Relaxed structures: Fm-3m SrF2(111) on Fm-3m Mg2Sn(111)

4 cells of SrF2(111) on 3 of Mg2Sn(111), with [1-10] along [1-21]; the film is strained by +1.1% and +1.1% in the plane and −0.9% along its normal. The learned potential PET-MAD placed the film on the substrate, for up to three pairs of terminations. DFT then relaxed up to 6 Å on each side of the interface, with the rest of the substrate held and the rest of the film rigid, and the same atoms of each slab alone.

The interface (48 F, 36 Mg, 18 Sn and 24 Sr atoms), relaxed in r2SCAN+rVV10:
126
Lattice="0 8.2516 0 -7.1461 -4.1258 0 0 0 56" pbc="T T F"
Mg -4.762 -0.001 7.298
Mg -7.144 4.125 7.298
Mg -2.38 4.125 7.298
Sn -2.382 1.374 7.948
Sn -4.764 5.499 7.948
Sn 0 5.499 7.948
Mg -7.143 -1.377 9.036
Mg -4.761 2.749 9.036
Mg -2.379 6.875 9.036
Mg -7.143 1.374 10.92
Mg -2.379 1.374 10.92
Mg -4.761 5.5 10.92
Sn -2.382 -1.375 11.926
Sn -4.764 2.75 11.926
Sn 0 2.751 11.926
Mg -4.764 0 12.899
Mg 0 0 12.899
Mg -2.382 4.126 12.899
Mg -2.382 -1.375 14.843
Mg -4.764 2.75 14.843
Mg 0 2.751 14.843
Sn -4.764 0 15.816
Sn 0 0 15.816
Sn -2.382 4.126 15.816
Mg -4.764 -2.751 16.788
Mg -2.382 1.375 16.788
Mg 0 5.501 16.788
Mg -4.764 0 18.733
Mg 0 0 18.733
Mg -2.382 4.126 18.733
Sn -4.764 -2.751 19.706
Sn -2.382 1.375 19.706
Sn 0 5.501 19.706
Mg -2.382 -1.375 20.678
Mg -4.764 2.75 20.678
Mg 0 2.751 20.678
Mg -4.764 -2.751 22.623
Mg -2.382 1.375 22.623
Mg 0 5.501 22.623
Sn -2.382 -1.375 23.596
Sn -4.764 2.75 23.596
Sn 0 2.75 23.596
Mg -4.746 -0.02 24.599
Mg -0.018 -0.007 24.602
Mg -2.371 4.145 24.605
Mg -0.004 2.749 26.527
Mg -4.767 2.755 26.504
Mg -2.378 6.87 26.466
Sn -4.666 -0.093 27.558
Sn -0.115 -0.04 27.572
Sn -2.354 4.244 27.581
Mg -6.944 1.326 28.322
Mg -2.437 1.545 28.316
Mg -4.891 5.359 28.33
F -6.349 1.005 30.233
F -2.454 2.21 30.217
F -5.488 5.04 30.246
F -2.377 -1.337 30.987
Sr -4.75 2.772 31.173
Sr -4.731 -1.16 31.265
Sr -1.021 0.597 31.267
Sr -1.345 4.796 31.283
F -7.145 -1.342 32.01
F -3.684 0.82 32.136
F -6.995 2.795 32.122
F -3.598 4.689 32.121
F -4.77 -1.347 33.725
F -1.169 0.716 33.725
F -1.184 4.828 33.736
F -4.759 2.779 33.777
Sr -7.139 -1.35 34.56
Sr -3.565 0.727 34.57
Sr -7.126 2.767 34.572
Sr -3.581 4.832 34.569
F -5.948 -3.413 35.378
F -2.375 -1.351 35.378
F -5.948 0.712 35.378
F -2.375 2.775 35.378
F -7.14 -1.349 37.057
F -3.567 0.714 37.057
F -7.14 2.777 37.057
F -3.567 4.839 37.057
Sr -5.949 -3.413 37.87
Sr -2.376 -1.35 37.87
Sr -5.949 0.713 37.87
Sr -2.376 2.776 37.87
F -4.757 -1.35 38.682
F -1.184 0.712 38.682
F -4.757 2.775 38.682
F -1.184 4.838 38.682
F -5.949 -3.412 40.361
F -2.376 -1.349 40.361
F -5.949 0.714 40.361
F -2.376 2.777 40.361
Sr -4.758 -1.35 41.174
Sr -1.185 0.713 41.174
Sr -4.758 2.776 41.174
Sr -1.185 4.839 41.174
F -7.139 -1.351 41.986
F -3.566 0.712 41.986
F -7.139 2.775 41.986
F -3.566 4.838 41.986
F -4.758 -1.349 43.666
F -1.185 0.714 43.666
F -4.758 2.777 43.666
F -1.185 4.839 43.666
Sr -7.143 -1.349 44.481
Sr -3.569 0.714 44.481
Sr -7.143 2.777 44.481
Sr -3.569 4.84 44.481
F -5.947 -3.412 45.301
F -2.374 -1.349 45.301
F -5.947 0.714 45.301
F -2.374 2.777 45.301
F -7.137 -1.349 46.948
F -3.564 0.714 46.948
F -7.137 2.777 46.948
F -3.564 4.84 46.948
Sr -5.946 -3.412 47.766
Sr -2.373 -1.349 47.766
Sr -5.946 0.713 47.766
Sr -2.373 2.776 47.766
F -4.753 -1.347 48.556
F -1.18 0.716 48.556
F -4.753 2.779 48.556
F -1.18 4.842 48.556

The strained slab of Fm-3m SrF2(111) alone (48 F and 24 Sr atoms), relaxed in r2SCAN+rVV10:
72
Lattice="0 8.2516 0 -7.1461 -4.1258 0 0 0 32" pbc="T T F"
F -5.951 -3.416 6.964
F -2.379 -1.352 6.963
F -5.952 0.711 6.963
F -2.38 2.773 6.964
Sr -4.762 -1.351 7.756
Sr -1.189 0.711 7.756
Sr -4.762 2.774 7.756
Sr -1.19 4.837 7.756
F -7.142 -1.352 8.575
F -3.569 0.712 8.575
F -7.142 2.774 8.575
F -3.569 4.837 8.575
F -4.761 -1.35 10.22
F -1.188 0.713 10.22
F -4.761 2.776 10.22
F -1.189 4.839 10.22
Sr -7.144 -1.349 11.043
Sr -3.571 0.714 11.043
Sr -7.143 2.777 11.043
Sr -3.57 4.84 11.043
F -5.952 -3.412 11.859
F -2.379 -1.349 11.859
F -5.952 0.714 11.859
F -2.379 2.777 11.859
F -7.144 -1.348 13.538
F -3.571 0.715 13.538
F -7.144 2.778 13.538
F -3.571 4.841 13.538
Sr -5.952 -3.411 14.351
Sr -2.379 -1.348 14.351
Sr -5.952 0.715 14.351
Sr -2.379 2.778 14.351
F -4.761 -1.349 15.163
F -1.188 0.714 15.163
F -4.761 2.777 15.163
F -1.188 4.84 15.163
F -5.953 -3.411 16.842
F -2.38 -1.348 16.842
F -5.953 0.715 16.842
F -2.38 2.778 16.842
Sr -4.761 -1.348 17.655
Sr -1.188 0.715 17.655
Sr -4.761 2.778 17.655
Sr -1.188 4.841 17.655
F -7.143 -1.349 18.467
F -3.57 0.714 18.467
F -7.143 2.777 18.467
F -3.57 4.84 18.467
F -4.762 -1.348 20.146
F -1.189 0.715 20.146
F -4.762 2.778 20.146
F -1.189 4.841 20.146
Sr -3.573 0.715 20.962
Sr 0 2.778 20.962
Sr -3.573 4.841 20.962
Sr 0 6.904 20.962
F -5.951 -3.41 21.782
F -2.378 -1.347 21.782
F -5.951 0.716 21.782
F -2.378 2.779 21.782
F -7.141 -1.348 23.429
F -3.568 0.715 23.429
F -7.141 2.778 23.429
F -3.568 4.841 23.429
Sr -5.95 -3.411 24.247
Sr -2.377 -1.348 24.247
Sr -5.95 0.715 24.247
Sr -2.377 2.778 24.247
F -4.757 -1.345 25.037
F -1.184 0.718 25.037
F -4.757 2.781 25.037
F -1.184 4.843 25.037
